Relaxed surfaces of CaZrO3 (R-3)

Miller indices refer to the conventional cell with roughly a = 5.5 Å, c = 15.4 Å. A slab's termination, or an adsorbate's site, needn't be the most stable one. Unless it was free, the lattice is the bulk crystal's, which may come from another functional.

A (0001) slab with F added as an adsorbate (12 Ca, 1 F, 36 O and 12 Zr atoms, net moment 0.9 μB), relaxed in r2SCAN with the first 30 atoms held:
61
Lattice="0 9.664 0 -8.3693 4.832 0 0 0 24.302" pbc="T T F"
Ca 0 0 6.611
Ca -2.79 4.832 6.611
Ca -5.58 9.664 6.611
O -1.092 1.786 7.189
O -3.791 2.993 7.189
O -6.276 4.884 7.189
O -0.697 4.884 7.189
O -3.881 6.618 7.189
O -6.581 7.825 7.189
O -1.001 7.825 7.189
O -3.487 9.716 7.189
O -6.671 11.45 7.189
Zr -5.58 3.221 8.138
Zr 0 3.221 8.138
Zr -2.79 8.053 8.138
Zr -2.79 1.611 8.497
Zr -5.58 6.443 8.497
Zr 0 6.443 8.497
O -1.678 3.063 9.5
O -4.878 4.754 9.5
O -7.393 6.679 9.5
O -1.813 6.679 9.5
O -4.468 7.895 9.5
O -7.667 9.586 9.5
O -2.088 9.586 9.5
O -4.603 11.511 9.5
O -7.258 12.727 9.5
Ca 0 0 10.493
Ca -2.79 4.832 10.493
Ca -5.58 9.664 10.493
Ca 0 3.221 11.346
Ca -2.79 8.055 11.337
Ca -5.58 3.221 11.358
O -0.989 1.341 12.276
O -3.455 3.298 12.276
O -6.708 5.023 12.272
O -1.134 5.016 12.274
O -3.778 6.181 12.271
O -6.246 8.138 12.274
O -0.673 8.133 12.27
O -3.916 9.847 12.272
O -6.575 11.006 12.273
Zr -5.571 6.444 13.311
Zr -0.004 6.449 13.31
Zr -2.793 11.267 13.317
Zr -2.798 4.828 13.663
Zr -5.578 9.676 13.663
Zr -8.36 14.489 13.662
O -2.024 3.169 14.566
O -4.604 5.028 14.555
O -7.309 6.325 14.563
O -1.73 6.311 14.581
O -4.829 8.009 14.582
O -7.403 9.834 14.564
O -1.807 9.841 14.583
O -4.502 11.136 14.559
O -7.628 12.826 14.553
Ca -8.366 8.052 15.373
Ca -2.79 8.052 15.369
Ca -5.581 3.224 15.612
F -5.588 3.232 17.643

A (0001) slab with F added as an adsorbate (12 Ca, 1 F, 36 O and 12 Zr atoms, net moment 1 μB), relaxed in r2SCAN with the first 30 atoms held:
61
Lattice="0 9.664 0 -8.3693 4.832 0 0 0 24.302" pbc="T T F"
Ca 0 0 6.611
Ca -2.79 4.832 6.611
Ca -5.58 9.664 6.611
O -1.092 1.786 7.189
O -3.791 2.993 7.189
O -6.276 4.884 7.189
O -0.697 4.884 7.189
O -3.881 6.618 7.189
O -6.581 7.825 7.189
O -1.001 7.825 7.189
O -3.487 9.716 7.189
O -6.671 11.45 7.189
Zr -5.58 3.221 8.138
Zr 0 3.221 8.138
Zr -2.79 8.053 8.138
Zr -2.79 1.611 8.497
Zr -5.58 6.443 8.497
Zr 0 6.443 8.497
O -1.678 3.063 9.5
O -4.878 4.754 9.5
O -7.393 6.679 9.5
O -1.813 6.679 9.5
O -4.468 7.895 9.5
O -7.667 9.586 9.5
O -2.088 9.586 9.5
O -4.603 11.511 9.5
O -7.258 12.727 9.5
Ca 0 0 10.493
Ca -2.79 4.832 10.493
Ca -5.58 9.664 10.493
Ca -2.826 8.095 11.296
Ca -5.602 12.83 11.315
Ca -8.36 8.073 11.404
O -6.119 8.207 12.116
O -1.136 1.278 12.202
O -3.831 6.239 12.244
O -1.228 5.01 12.296
O -6.664 11.006 12.287
O -3.549 3.29 12.354
O -6.711 4.865 12.374
O -0.794 8.179 12.373
O -3.923 9.826 12.404
Zr -5.638 6.468 13.108
Zr -0.1 6.438 13.331
Zr -2.93 11.295 13.445
O -7.94 6.868 13.461
Zr -5.732 9.666 13.646
Zr -2.861 4.83 13.688
Zr -0.079 9.643 13.734
O -4.692 5.144 14.534
O -1.83 6.333 14.591
O -5.196 7.931 14.611
O -7.538 9.796 14.562
O -1.887 9.89 14.64
O -4.652 11.124 14.643
O -7.71 12.777 14.59
O -2.189 3.204 14.707
Ca -3.026 8.062 15.082
Ca -0.025 3.035 15.309
Ca -5.684 3.347 15.268
F -7.56 5.646 15.626

A (0001) slab with F added as an adsorbate (12 Ca, 1 F, 36 O and 12 Zr atoms, net moment 1 μB), relaxed in r2SCAN with the first 30 atoms held:
61
Lattice="0 9.664 0 -8.3693 4.832 0 0 0 24.302" pbc="T T F"
Ca 0 0 6.611
Ca -2.79 4.832 6.611
Ca -5.58 9.664 6.611
O -1.092 1.786 7.189
O -3.791 2.993 7.189
O -6.276 4.884 7.189
O -0.697 4.884 7.189
O -3.881 6.618 7.189
O -6.581 7.825 7.189
O -1.001 7.825 7.189
O -3.487 9.716 7.189
O -6.671 11.45 7.189
Zr -5.58 3.221 8.138
Zr 0 3.221 8.138
Zr -2.79 8.053 8.138
Zr -2.79 1.611 8.497
Zr -5.58 6.443 8.497
Zr 0 6.443 8.497
O -1.678 3.063 9.5
O -4.878 4.754 9.5
O -7.393 6.679 9.5
O -1.813 6.679 9.5
O -4.468 7.895 9.5
O -7.667 9.586 9.5
O -2.088 9.586 9.5
O -4.603 11.511 9.5
O -7.258 12.727 9.5
Ca 0 0 10.493
Ca -2.79 4.832 10.493
Ca -5.58 9.664 10.493
Ca -2.756 8.105 11.304
Ca -5.606 12.843 11.31
Ca -0.023 3.204 11.353
O -1.058 1.309 12.245
O -3.698 6.213 12.22
O -6.229 8.134 12.18
O -3.517 3.301 12.296
O -6.685 4.947 12.331
O -1.133 4.995 12.324
O -3.972 9.836 12.268
O -6.611 11.012 12.325
O -0.7 8.169 12.369
Zr -5.486 6.432 13.122
Zr -2.852 11.24 13.268
Zr -0.021 6.459 13.351
Zr -0.046 0.044 13.741
Zr -2.776 4.798 13.664
Zr -5.652 9.632 13.68
O -7.491 6.804 13.958
O -4.637 5.086 14.528
O -4.897 7.941 14.535
O -1.901 9.815 14.519
O -2.154 3.144 14.635
O -1.733 6.25 14.648
O -7.424 9.845 14.644
O -4.55 11.065 14.602
O -7.657 12.859 14.615
Ca -5.573 3.23 15.199
Ca -2.847 8.017 15.245
Ca -0.116 3.205 15.453
F -7.973 5.832 15.899

A (0001) slab (12 Ca, 36 O and 12 Zr atoms), relaxed in r2SCAN with the first 30 atoms held:
60
Lattice="0 9.664 0 -8.3693 4.832 0 0 0 24.302" pbc="T T F"
Ca 0 0 6.611
Ca -2.79 4.832 6.611
Ca -5.58 9.664 6.611
O -1.092 1.786 7.189
O -3.791 2.993 7.189
O -6.276 4.884 7.189
O -0.697 4.884 7.189
O -3.881 6.618 7.189
O -6.581 7.825 7.189
O -1.001 7.825 7.189
O -3.487 9.716 7.189
O -6.671 11.45 7.189
Zr -5.58 3.221 8.138
Zr 0 3.221 8.138
Zr -2.79 8.053 8.138
Zr -2.79 1.611 8.497
Zr -5.58 6.443 8.497
Zr 0 6.443 8.497
O -1.678 3.063 9.5
O -4.878 4.754 9.5
O -7.393 6.679 9.5
O -1.813 6.679 9.5
O -4.468 7.895 9.5
O -7.667 9.586 9.5
O -2.088 9.586 9.5
O -4.603 11.511 9.5
O -7.258 12.727 9.5
Ca 0 0 10.493
Ca -2.79 4.832 10.493
Ca -5.58 9.664 10.493
Ca -5.58 3.228 11.309
Ca 0 3.228 11.31
Ca -2.789 8.059 11.308
O -0.977 1.38 12.3
O -3.491 3.308 12.302
O -6.688 5 12.307
O -1.111 5.001 12.302
O -3.766 6.215 12.304
O -6.28 8.14 12.303
O -0.701 8.141 12.305
O -3.899 9.83 12.303
O -6.556 11.046 12.302
Zr -2.788 1.62 13.305
Zr -5.577 6.453 13.308
Zr -8.368 11.285 13.305
Zr -8.367 4.845 13.668
Zr -2.788 4.842 13.665
Zr -5.578 9.674 13.665
O -2.089 3.179 14.612
O -4.576 5.071 14.616
O -7.278 6.282 14.618
O -1.696 6.275 14.615
O -4.88 8.012 14.615
O -7.365 9.903 14.615
O -1.786 9.904 14.615
O -4.485 11.108 14.614
O -7.673 12.845 14.615
Ca -5.579 3.231 15.189
Ca 0 3.238 15.199
Ca -2.786 8.064 15.188
